Relaxed structures from a DFT study of Cl on O's site in amorphous Ga2O3

They can include metastable forms and reference structures, such as a clean host or a free molecule. Learned potentials proposed many of the starting structures, and made any amorphous part.

A periodic cell (ClGa72O107, charge +1), relaxed in r2SCAN:
180
Lattice="12.9476 0 0 0 12.9476 0 0 0 12.9476" pbc="T T T"
Ga 2.052 1.021 0.078
O 12.09 5.96 0.286
O 2.59 7.052 0.263
Ga 1.966 8.775 0.267
O 10.392 0.487 0.368
Ga 9.104 4.812 0.396
Ga 12.236 10.151 0.441
O 5.951 11.553 0.439
Ga 6.373 5.957 0.47
O 4.223 9.605 0.534
O 0.321 0.834 0.753
O 0.139 3.563 0.949
O 7.349 4.396 0.857
Ga 6.164 9.676 0.881
O 10.345 3.611 1.034
O 8.119 9.616 0.955
O 3.647 3.892 1.116
Ga 3.257 11.072 1.157
O 5.489 1.362 1.279
Ga 7.018 2.536 1.266
Ga 3.531 5.773 1.402
O 9.355 6.349 1.412
Ga 10.078 1.876 1.521
Ga 11.151 6.857 1.588
O 6.703 7.42 1.562
O 10.447 8.591 1.667
O 2.598 1.533 1.822
O 1.902 9.93 1.761
Ga 8.52 7.981 1.879
Ga 5.585 12.591 1.923
Ga 4.207 2.484 2.164
O 11.998 10.758 2.196
O 8.392 1.817 2.319
Ga 0.195 1.901 2.264
Ga 0.35 4.792 2.291
O 2.052 5.537 2.545
O 3.884 12.106 2.579
O 4.987 5.921 2.667
O 5.923 9.639 2.744
O 11.344 1.532 2.81
O 5.978 3.231 2.807
O 12.161 6.157 2.976
Ga 5.379 7.82 3.007
O 3.53 7.985 3.07
Ga 10.624 9.801 3.084
O 6.883 12.215 3.181
O 0.854 0.432 3.372
Ga 2.738 0.482 3.511
O 0.363 3.328 3.501
Ga 6.236 4.853 3.546
Ga 0.013 11.755 3.457
Ga 2.378 9.4 3.631
Ga 7.825 0.751 3.675
O 8.21 8.455 3.693
O 9.209 10.873 3.687
Ga 7.352 10.31 3.798
O 3.954 1.95 3.916
Ga 2.464 6.649 3.928
O 1.243 7.989 4.139
O 7.791 5.596 4.202
O 1.429 10.86 4.246
O 11.319 8.594 4.256
O 10.189 3.684 4.417
Ga 10.719 1.96 4.487
Ga 12.619 7.169 4.52
O 9.399 0.667 4.679
O 11.616 11.898 4.713
O 5.735 7.474 4.867
O 6.957 1.734 4.996
Ga 5.286 2.552 5.049
Ga 7.747 7.312 5.073
O 5.52 4.446 5.239
Ga 0.142 3.545 5.277
Ga 9.146 4.81 5.285
O 0.591 5.479 5.287
O 3.489 9.785 5.265
Ga 9.767 11.726 5.301
O 2.726 0.093 5.402
O 3.158 5.969 5.447
O 6.556 10.114 5.485
O 9.594 6.719 5.727
O 12.053 1.626 5.832
Ga 2.355 11.238 5.88
Ga 4.912 6.074 5.985
Ga 10.589 8.349 5.952
O 1.772 3.169 6.129
Ga 5.005 9.098 6.121
O 8.01 12.273 6.128
O 12.165 7.466 6.338
O 9.907 9.994 6.269
Ga 12.19 12.713 6.296
Ga 8.2 1.138 6.357
Ga 2.606 1.559 6.579
O 4.443 1.932 6.589
Ga 1.982 5.03 6.573
O 11.959 4.066 6.665
O 0.657 11.728 6.822
O 7.482 7.455 6.918
O 9.571 2.195 6.965
O 8.478 4.72 7.032
Ga 6.765 11.274 7.036
O 10.552 12.354 7.11
Ga 12.309 5.848 7.214
O 4.693 7.446 7.246
Ga 11.288 2.609 7.524
O 7.205 1.93 7.727
Ga 9.109 6.409 7.728
O 2.978 11.072 7.71
Cl 3.921 4.588 7.755
O 5.515 9.941 7.759
Ga 5.505 1.384 7.975
O 1.015 5.68 8.043
Ga 9.933 10.825 7.955
O 5.611 12.502 7.976
Ga 7.678 8.845 8.124
O 1.812 0.929 8.15
Ga 8.544 3.254 8.223
O 10.894 5.972 8.313
O 9.52 8.281 8.266
O 8.088 10.633 8.288
Ga 1.578 12.039 8.43
O 12.059 1.549 8.839
Ga 4.481 11.243 8.818
Ga 5.128 7.249 9.018
O 10.26 3.445 9.105
O 4.554 2.182 9.343
O 10.921 10.254 9.415
O 1.566 3.357 9.477
O 5.746 5.556 9.548
O 6.695 8.096 9.471
Ga 0.844 1.757 9.603
O 8.778 6.066 9.568
O 7.498 3.498 9.779
Ga 0.981 4.987 9.846
O 0.644 11.301 9.799
Ga 4.765 3.993 9.857
Ga 10.305 8.555 9.926
O 3.222 12.364 10.009
Ga 10.655 1.888 10.141
Ga 10.587 5.383 10.086
O 8.871 1.292 10.393
Ga 7.396 5.221 10.351
O 4.083 7.771 10.477
O 5.226 10.755 10.526
Ga 4.102 0.914 10.663
O 11.288 7.289 10.699
Ga 11.878 11.249 10.687
O 12.319 4.893 10.798
O 5.949 0.575 10.934
O 3.352 4.685 10.928
O 1.383 6.53 10.865
O 11.046 12.888 10.882
Ga 7.142 2.125 11.028
O 8.881 8.89 11.094
O 0.973 0.759 11.182
Ga 7.331 7.98 11.168
Ga 1.798 11.538 11.304
O 5.692 3.423 11.487
Ga 3.185 6.487 11.499
Ga 4.362 9.386 11.524
O 11.624 2.374 11.649
O 2.472 9.742 11.636
Ga 6.341 11.847 11.58
O 9.921 4.718 11.723
Ga 12.735 6.942 11.781
O 8.2 11.71 11.78
O 7.401 6.279 11.886
Ga 9.169 0.359 11.962
O 3.338 1.925 11.991
O 6.139 8.91 12.129
Ga 12.183 0.664 12.248
O 10.827 10.338 12.21
Ga 4.052 3.626 12.331
O 0.102 11.406 12.269
Ga 9.05 10.173 12.425
Ga 11.719 4.034 12.554
O 7.868 1.79 12.691
O 4.689 5.84 12.809
O 2.779 12.251 12.785
O 0.121 8.524 12.933

A periodic cell (ClGa72O107, charge +1), relaxed in HSE06:
180
Lattice="12.9476 0 0 0 12.9476 0 0 0 12.9476" pbc="T T T"
Ga 2.058 1.02 0.083
O 12.075 5.975 0.279
O 2.617 7.062 0.263
Ga 1.966 8.773 0.267
O 10.394 0.507 0.362
Ga 9.109 4.815 0.392
Ga 6.383 5.953 0.447
Ga 12.239 10.153 0.434
O 5.966 11.561 0.438
O 4.236 9.628 0.527
O 0.323 0.869 0.739
O 7.355 4.393 0.825
O 8.118 9.593 0.938
Ga 6.169 9.689 0.873
O 0.121 3.58 0.967
O 10.336 3.607 1.022
O 3.648 3.883 1.113
Ga 3.254 11.073 1.156
O 5.505 1.36 1.297
Ga 7.025 2.54 1.266
Ga 3.538 5.76 1.4
O 9.354 6.343 1.416
Ga 10.074 1.881 1.524
Ga 11.146 6.848 1.596
O 6.704 7.387 1.572
O 10.437 8.576 1.682
O 2.617 1.527 1.821
O 1.918 9.92 1.764
Ga 8.512 7.972 1.883
Ga 5.591 12.587 1.925
Ga 4.221 2.482 2.164
O 12.002 10.745 2.193
O 8.39 1.809 2.317
Ga 0.18 1.902 2.268
Ga 0.359 4.789 2.314
O 2.055 5.547 2.543
O 3.888 12.107 2.571
O 4.959 5.926 2.693
O 5.943 9.626 2.732
O 11.335 1.546 2.816
O 5.983 3.252 2.786
O 12.17 6.157 2.976
Ga 5.385 7.818 3.008
O 3.542 8.003 3.087
Ga 10.628 9.792 3.083
O 6.888 12.21 3.18
O 0.858 0.417 3.34
Ga 2.741 0.487 3.501
O 0.367 3.319 3.512
Ga 0.013 11.747 3.454
Ga 6.216 4.858 3.554
Ga 2.375 9.399 3.643
Ga 7.82 0.749 3.675
O 8.201 8.445 3.696
O 9.21 10.853 3.697
Ga 7.351 10.303 3.805
O 3.968 1.948 3.912
Ga 2.492 6.656 3.918
O 1.257 7.977 4.145
O 7.775 5.59 4.215
O 1.424 10.856 4.25
O 11.332 8.59 4.252
O 10.177 3.676 4.436
Ga 10.707 1.957 4.495
Ga 12.632 7.166 4.52
O 9.391 0.66 4.678
O 11.614 11.898 4.705
O 5.735 7.467 4.87
O 6.949 1.726 4.992
Ga 5.28 2.547 5.061
Ga 7.74 7.306 5.075
O 5.506 4.441 5.242
Ga 0.144 3.534 5.288
Ga 9.137 4.812 5.285
O 0.58 5.468 5.302
O 3.481 9.794 5.276
Ga 9.765 11.719 5.303
O 2.709 0.103 5.392
O 3.15 5.968 5.448
O 6.545 10.114 5.487
O 9.592 6.717 5.724
O 12.044 1.619 5.829
Ga 10.595 8.341 5.938
Ga 2.349 11.249 5.881
Ga 4.902 6.077 5.981
O 1.773 3.166 6.137
Ga 4.995 9.108 6.131
O 8.009 12.27 6.134
O 12.162 7.454 6.33
O 9.923 9.983 6.269
Ga 12.182 12.708 6.287
Ga 8.192 1.133 6.355
Ga 2.602 1.556 6.583
O 4.438 1.921 6.594
Ga 1.978 5.029 6.573
O 11.965 4.051 6.672
O 0.656 11.741 6.819
O 7.497 7.455 6.917
O 9.563 2.184 6.967
O 8.484 4.718 7.031
Ga 6.764 11.269 7.04
O 10.552 12.338 7.101
Ga 12.311 5.838 7.206
O 4.7 7.447 7.245
Ga 11.274 2.608 7.528
O 7.199 1.935 7.718
Cl 3.92 4.591 7.749
Ga 9.121 6.403 7.722
O 2.976 11.096 7.709
O 5.5 9.955 7.758
Ga 9.938 10.813 7.95
Ga 5.506 1.382 7.977
O 1.011 5.672 8.043
O 5.619 12.504 7.982
Ga 7.697 8.83 8.127
O 1.805 0.93 8.154
Ga 8.539 3.252 8.22
O 10.899 5.963 8.308
O 9.529 8.277 8.274
O 8.092 10.617 8.272
Ga 1.571 12.042 8.429
O 12.053 1.563 8.844
Ga 4.48 11.255 8.821
Ga 5.127 7.25 9.018
O 10.25 3.439 9.097
O 4.559 2.185 9.341
O 10.92 10.263 9.419
O 1.558 3.361 9.508
O 5.743 5.553 9.534
O 6.694 8.096 9.465
Ga 0.838 1.762 9.603
O 8.783 6.062 9.557
O 7.5 3.499 9.782
Ga 0.972 4.992 9.846
O 0.647 11.304 9.801
Ga 4.763 3.994 9.858
Ga 10.308 8.566 9.929
O 3.23 12.369 10.016
Ga 10.652 1.899 10.144
Ga 10.59 5.399 10.087
Ga 7.395 5.228 10.329
O 8.877 1.298 10.403
O 4.086 7.769 10.48
O 5.227 10.76 10.532
Ga 4.105 0.921 10.661
O 11.297 7.3 10.685
Ga 11.88 11.261 10.689
O 12.316 4.907 10.799
O 5.949 0.578 10.933
O 3.363 4.69 10.932
O 1.383 6.524 10.875
O 11.054 12.896 10.889
Ga 7.14 2.129 11.03
O 8.879 8.895 11.089
O 0.968 0.764 11.177
Ga 7.329 7.99 11.162
Ga 1.797 11.535 11.305
O 5.683 3.415 11.479
Ga 3.186 6.487 11.499
Ga 4.364 9.39 11.526
O 11.622 2.393 11.643
O 2.478 9.745 11.644
Ga 6.344 11.855 11.578
O 9.929 4.737 11.724
Ga 12.73 6.945 11.778
O 8.202 11.715 11.788
O 7.391 6.285 11.861
Ga 9.165 0.367 11.969
O 3.338 1.921 11.992
O 6.134 8.9 12.132
Ga 12.188 0.691 12.236
O 10.826 10.338 12.213
Ga 4.05 3.623 12.329
O 0.103 11.4 12.264
Ga 9.05 10.174 12.42
Ga 11.716 4.048 12.558
O 7.861 1.785 12.689
O 4.694 5.824 12.818
O 2.762 12.247 12.79
O 0.126 8.527 12.929

A periodic cell (ClGa72O107, charge -1), relaxed in r2SCAN:
180
Lattice="12.9476 0 0 0 12.9476 0 0 0 12.9476" pbc="T T T"
O 0.09 8.521 -0.001
Ga 2.089 1.055 0.062
O 10.415 0.477 0.34
O 12.098 5.957 0.282
O 2.574 7.025 0.302
Ga 1.938 8.743 0.279
Ga 9.105 4.855 0.427
Ga 12.172 10.135 0.437
O 5.962 11.513 0.438
Ga 6.308 5.986 0.491
O 4.243 9.557 0.53
O 0.349 0.861 0.725
Ga 6.19 9.612 0.87
Ga 6.871 2.553 0.963
O 0.121 3.572 1.015
O 10.33 3.607 1.035
O 3.589 3.884 1.044
O 7.406 4.55 1.036
O 8.159 9.7 0.96
O 5.401 1.243 1.172
Ga 3.257 11.023 1.153
Ga 3.481 5.737 1.445
O 9.392 6.428 1.387
O 6.713 7.59 1.403
Ga 10.025 1.863 1.504
Ga 11.186 6.911 1.55
O 10.499 8.658 1.637
O 2.556 1.541 1.822
Ga 8.537 8.041 1.835
O 1.948 9.846 1.802
Ga 5.583 12.555 1.926
Ga 4.199 2.455 2.076
O 8.309 1.84 2.2
O 12.002 10.778 2.189
Ga 0.219 1.894 2.264
Ga 0.369 4.783 2.368
O 5.186 5.942 2.352
O 5.963 3.145 2.564
O 3.871 12.052 2.577
O 2.088 5.486 2.683
O 11.35 1.512 2.765
O 5.894 9.642 2.755
O 12.154 6.189 2.937
Ga 5.357 7.804 2.997
Ga 10.624 9.836 3.089
O 3.53 7.788 3.231
O 6.87 12.248 3.217
Ga 6.303 4.751 3.305
O 0.866 0.392 3.367
Ga 2.755 0.44 3.479
Ga 0.04 11.713 3.474
Ga 7.783 0.86 3.617
O 0.387 3.29 3.567
O 8.195 8.433 3.657
Ga 2.418 9.271 3.666
O 9.184 10.867 3.694
O 4.01 1.833 3.843
Ga 7.318 10.317 3.809
O 7.756 5.479 4.222
O 1.444 10.789 4.243
Ga 2.281 6.402 4.299
O 1.264 7.959 4.261
O 11.323 8.623 4.253
O 10.234 3.643 4.373
Ga 10.803 1.938 4.466
Ga 12.586 7.184 4.502
O 9.377 0.708 4.65
O 5.119 4.428 4.695
O 11.599 11.867 4.698
O 5.774 7.39 4.828
O 6.947 1.826 4.984
Ga 5.223 2.595 5.005
Ga 7.747 7.247 5.02
O 0.64 5.596 5.107
Ga 9.217 4.788 5.233
Ga 0.396 3.762 5.315
O 3.51 9.775 5.276
Ga 9.727 11.745 5.292
O 2.729 0.06 5.397
O 6.544 10.102 5.507
O 9.598 6.708 5.631
O 3.139 5.821 5.826
O 12.046 1.555 5.865
Ga 4.971 5.993 5.918
Ga 10.561 8.327 5.932
Ga 2.35 11.201 5.869
O 7.991 12.295 6.125
Ga 4.994 9.088 6.172
Ga 8.212 1.172 6.323
O 1.89 3.197 6.271
O 12.131 7.436 6.343
O 9.874 9.967 6.253
Ga 12.168 12.666 6.297
Ga 2.623 1.505 6.57
O 4.428 2.006 6.601
O 12.074 4.092 6.644
O 0.644 11.689 6.82
O 7.537 7.45 6.872
O 9.609 2.138 7.039
O 8.801 4.655 7.022
Ga 6.744 11.308 7.046
O 10.53 12.308 7.101
Cl 6.067 4.59 7.243
O 4.686 7.478 7.223
Ga 2.5 4.744 7.295
Ga 12.371 5.861 7.277
Ga 11.345 2.605 7.442
Ga 9.125 6.384 7.725
O 2.968 11.062 7.711
O 7.263 1.879 7.765
O 5.502 9.996 7.78
Ga 9.906 10.784 7.941
Ga 5.521 1.494 7.998
O 5.57 12.58 7.95
O 1.799 0.904 8.136
O 1.039 5.644 8.134
Ga 7.652 8.816 8.1
Ga 8.578 3.233 8.278
O 9.496 8.259 8.284
O 8.065 10.609 8.278
O 10.927 6.015 8.366
Ga 1.565 12.013 8.427
O 12.073 1.575 8.82
Ga 4.466 11.314 8.82
Ga 5.028 7.268 9.009
O 10.292 3.485 9.135
Ga 3.953 4.197 9.18
O 4.561 2.348 9.362
O 6.662 8.019 9.426
O 10.914 10.236 9.399
O 1.545 3.341 9.455
O 8.65 5.949 9.51
Ga 0.842 1.72 9.596
O 5.346 5.551 9.691
O 7.443 3.487 9.811
O 0.641 11.277 9.806
Ga 0.955 4.976 9.939
Ga 10.293 8.542 9.93
O 3.207 12.428 9.991
Ga 10.687 1.91 10.124
Ga 10.516 5.316 10.084
Ga 7.107 5.224 10.222
O 8.92 1.299 10.318
O 4.017 7.837 10.493
O 5.174 10.81 10.525
Ga 4.094 0.998 10.622
O 11.245 7.287 10.738
Ga 11.867 11.233 10.68
O 12.297 4.886 10.831
O 5.934 0.591 10.861
O 3.227 4.652 10.918
O 1.37 6.556 10.896
O 11.067 12.883 10.857
Ga 7.142 2.124 11.032
Ga 7.292 7.939 11.137
O 8.849 8.853 11.078
O 0.98 0.724 11.165
Ga 1.77 11.577 11.328
Ga 3.204 6.471 11.518
Ga 4.346 9.42 11.524
O 11.657 2.374 11.645
Ga 6.313 11.874 11.587
O 2.445 9.779 11.689
O 8.186 11.717 11.697
O 9.934 4.737 11.763
O 7.273 6.233 11.81
Ga 12.708 6.932 11.777
Ga 9.203 0.345 11.895
O 3.335 1.983 11.953
O 6.18 9.016 12.041
O 5.959 3.223 12.139
Ga 4.189 3.708 12.242
O 10.795 10.328 12.165
Ga 12.17 0.65 12.267
O 0.064 11.404 12.28
Ga 9.004 10.184 12.363
O 7.961 1.669 12.632
Ga 11.702 4.031 12.592
O 4.643 5.791 12.716
O 2.766 12.248 12.811

A periodic cell (ClGa72O107, charge -1), relaxed in HSE06:
180
Lattice="12.9476 0 0 0 12.9476 0 0 0 12.9476" pbc="T T T"
Ga 2.095 1.051 0.068
O 10.421 0.495 0.331
O 12.085 5.973 0.269
O 2.597 7.032 0.3
Ga 1.945 8.741 0.28
Ga 9.108 4.858 0.424
Ga 12.179 10.137 0.43
O 5.97 11.51 0.443
Ga 6.315 5.985 0.479
O 4.252 9.567 0.523
O 0.352 0.897 0.709
Ga 6.194 9.607 0.867
Ga 6.874 2.555 0.962
O 0.104 3.591 1.028
O 10.322 3.604 1.021
O 3.592 3.875 1.048
O 7.408 4.548 1.003
O 8.16 9.684 0.951
Ga 3.26 11.021 1.149
O 5.423 1.237 1.196
Ga 3.49 5.725 1.44
O 9.388 6.423 1.394
O 6.71 7.581 1.398
Ga 10.017 1.867 1.499
Ga 11.178 6.902 1.554
O 10.489 8.643 1.649
O 2.575 1.532 1.82
Ga 8.53 8.033 1.839
O 1.968 9.836 1.805
Ga 5.588 12.544 1.933
Ga 4.214 2.448 2.077
O 8.308 1.824 2.2
O 12.003 10.762 2.187
Ga 0.201 1.899 2.261
Ga 0.382 4.784 2.384
O 5.179 5.946 2.36
O 5.966 3.163 2.551
O 3.872 12.051 2.569
O 2.096 5.499 2.678
O 11.339 1.525 2.765
O 5.904 9.624 2.753
O 12.164 6.19 2.93
Ga 5.357 7.797 3.007
Ga 10.624 9.825 3.089
O 6.873 12.235 3.221
O 0.864 0.381 3.331
Ga 6.282 4.756 3.321
O 3.536 7.798 3.269
Ga 2.753 0.444 3.468
Ga 0.037 11.708 3.468
Ga 7.782 0.848 3.617
O 0.398 3.284 3.57
O 8.187 8.421 3.659
Ga 2.414 9.276 3.678
O 9.18 10.843 3.709
O 4.022 1.822 3.838
Ga 7.31 10.302 3.823
O 7.754 5.466 4.219
O 11.326 8.612 4.25
O 1.437 10.792 4.244
Ga 2.295 6.415 4.293
O 1.265 7.96 4.264
O 10.227 3.63 4.396
Ga 10.791 1.927 4.467
Ga 12.595 7.18 4.496
O 9.37 0.696 4.652
O 5.121 4.411 4.712
O 11.595 11.863 4.69
O 5.79 7.357 4.819
O 6.942 1.807 4.98
Ga 5.222 2.581 5.009
Ga 7.745 7.231 5.018
O 0.653 5.593 5.087
Ga 9.205 4.78 5.23
Ga 0.41 3.769 5.313
O 3.495 9.793 5.289
Ga 9.722 11.733 5.297
O 2.701 0.076 5.388
O 6.527 10.099 5.519
O 9.596 6.698 5.627
O 3.144 5.829 5.825
O 12.029 1.54 5.864
Ga 4.971 6.002 5.921
Ga 10.563 8.311 5.919
Ga 2.336 11.219 5.869
O 7.991 12.29 6.136
Ga 4.967 9.124 6.203
Ga 8.207 1.167 6.324
O 1.893 3.201 6.276
O 12.128 7.415 6.33
O 9.892 9.951 6.257
Ga 12.157 12.656 6.287
Ga 2.617 1.508 6.575
O 4.426 1.991 6.601
O 12.087 4.082 6.64
O 0.636 11.696 6.821
O 7.556 7.443 6.871
O 9.603 2.13 7.046
O 8.784 4.649 7.015
Ga 6.742 11.307 7.06
O 10.528 12.289 7.092
Cl 6.056 4.601 7.244
O 4.691 7.5 7.22
Ga 2.501 4.754 7.291
Ga 12.365 5.853 7.275
Ga 11.338 2.6 7.429
Ga 9.126 6.371 7.72
O 2.964 11.095 7.709
O 7.257 1.893 7.752
O 5.479 10.027 7.792
Ga 9.912 10.769 7.937
Ga 5.522 1.499 7.999
O 5.581 12.589 7.966
O 1.786 0.908 8.136
O 1.031 5.64 8.129
Ga 7.681 8.797 8.1
Ga 8.57 3.233 8.277
O 9.51 8.251 8.293
O 8.07 10.589 8.264
O 10.92 6 8.356
Ga 1.554 12.02 8.427
O 12.067 1.601 8.823
Ga 4.46 11.338 8.829
Ga 5.03 7.281 9.007
O 10.276 3.489 9.133
Ga 3.955 4.199 9.186
O 4.562 2.347 9.361
O 6.664 8.032 9.419
O 10.911 10.244 9.406
O 1.549 3.349 9.48
O 8.649 5.945 9.5
Ga 0.838 1.731 9.595
O 5.349 5.563 9.673
O 7.437 3.489 9.816
O 0.643 11.281 9.808
Ga 0.943 4.981 9.932
Ga 10.299 8.55 9.936
O 3.211 12.439 9.997
Ga 10.683 1.926 10.122
Ga 10.515 5.313 10.077
Ga 7.104 5.23 10.206
O 8.925 1.306 10.326
O 4.021 7.836 10.498
O 5.166 10.823 10.536
Ga 4.102 1.003 10.626
O 11.273 7.3 10.71
Ga 11.867 11.244 10.684
O 12.291 4.892 10.822
O 5.938 0.592 10.873
O 3.257 4.651 10.924
O 1.376 6.539 10.908
O 11.072 12.891 10.859
Ga 7.142 2.127 11.04
Ga 7.291 7.95 11.13
O 8.855 8.851 11.082
O 0.97 0.729 11.155
Ga 1.767 11.575 11.33
Ga 3.214 6.466 11.519
Ga 4.349 9.425 11.525
O 11.65 2.392 11.639
Ga 6.316 11.875 11.595
O 2.452 9.783 11.697
O 8.19 11.721 11.71
O 9.94 4.761 11.764
O 7.258 6.243 11.789
Ga 12.71 6.94 11.773
Ga 9.206 0.351 11.896
O 3.334 1.975 11.956
O 6.182 9.022 12.037
O 5.95 3.202 12.148
Ga 4.189 3.697 12.249
O 10.796 10.329 12.171
Ga 12.174 0.677 12.252
O 0.065 11.401 12.276
Ga 9.006 10.184 12.364
O 7.968 1.676 12.632
Ga 11.698 4.046 12.591
O 4.647 5.781 12.726
O 2.751 12.243 12.815
O 0.1 8.527 12.943
